Relaxed structures: P42/mnm SnO2(100) on F-43m GaAs(110)

3 cells of SnO2(100) on 2 of GaAs(110), with [01-1] along [001]; the film is strained by +1.8% and −2.9% in the plane and +1.0% along its normal. The learned potential PET-MAD placed the film on the substrate, for up to three pairs of terminations. DFT then relaxed up to 6 Å on each side of the interface, with the rest of the substrate held and the rest of the film rigid, and the same atoms of each slab alone.

The strained slab of P42/mnm SnO2(100) alone (48 O and 24 Sn atoms), relaxed in r2SCAN+rVV10:
72
Lattice="0 5.6497 0 -7.9899 0 0 0 0 32" pbc="T T F"
O -7.357 1.677 6.569
O -2.031 3.56 6.569
O -4.694 5.443 6.569
Sn -5.67 1.238 7.578
Sn -0.343 3.121 7.579
Sn -3.007 5.005 7.579
O -3.704 1.193 8.435
O -6.368 3.076 8.435
O -1.041 4.96 8.435
O -6.407 0.197 9.135
O -1.08 2.08 9.136
O -3.744 3.963 9.136
Sn -0.304 0.353 10.008
Sn -2.967 2.237 10.008
Sn -5.631 4.12 10.008
O -2.167 0.543 10.907
O -4.831 2.426 10.907
O -7.494 4.309 10.907
O -7.493 1.487 11.496
O -2.166 3.37 11.497
O -4.83 5.253 11.497
Sn -5.634 1.291 12.399
Sn -0.307 3.175 12.399
Sn -2.97 5.058 12.399
O -3.783 1.086 13.322
O -6.447 2.97 13.322
O -1.12 4.853 13.322
O -6.446 0.144 13.877
O -1.119 2.027 13.877
O -3.782 3.911 13.877
Sn -0.306 0.349 14.8
Sn -2.97 2.232 14.8
Sn -5.633 4.115 14.8
O -2.157 0.553 15.721
O -4.821 2.436 15.721
O -7.484 4.319 15.721
O -7.486 1.494 16.281
O -2.159 3.377 16.281
O -4.823 5.26 16.281
Sn -5.634 1.291 17.2
Sn -0.307 3.175 17.2
Sn -2.97 5.058 17.2
O -3.783 1.086 18.123
O -6.447 2.97 18.123
O -1.12 4.853 18.123
O -6.446 0.144 18.678
O -1.119 2.027 18.678
O -3.782 3.911 18.678
Sn -0.306 0.349 19.601
Sn -2.97 2.232 19.601
Sn -5.633 4.115 19.601
O -2.165 0.546 20.503
O -4.828 2.429 20.503
O -7.491 4.312 20.503
O -7.493 1.485 21.097
O -2.167 3.368 21.097
O -4.83 5.252 21.097
Sn -5.629 1.296 21.995
Sn -0.302 3.18 21.995
Sn -2.966 5.063 21.995
O -3.744 1.137 22.866
O -6.407 3.021 22.866
O -1.08 4.904 22.866
O -6.365 0.251 23.571
O -1.038 2.134 23.571
O -3.701 4.017 23.571
Sn -0.339 0.299 24.427
Sn -3.002 2.182 24.427
Sn -5.665 4.066 24.427
O -2.019 0.746 25.441
O -4.682 2.629 25.441
O -7.346 4.513 25.441
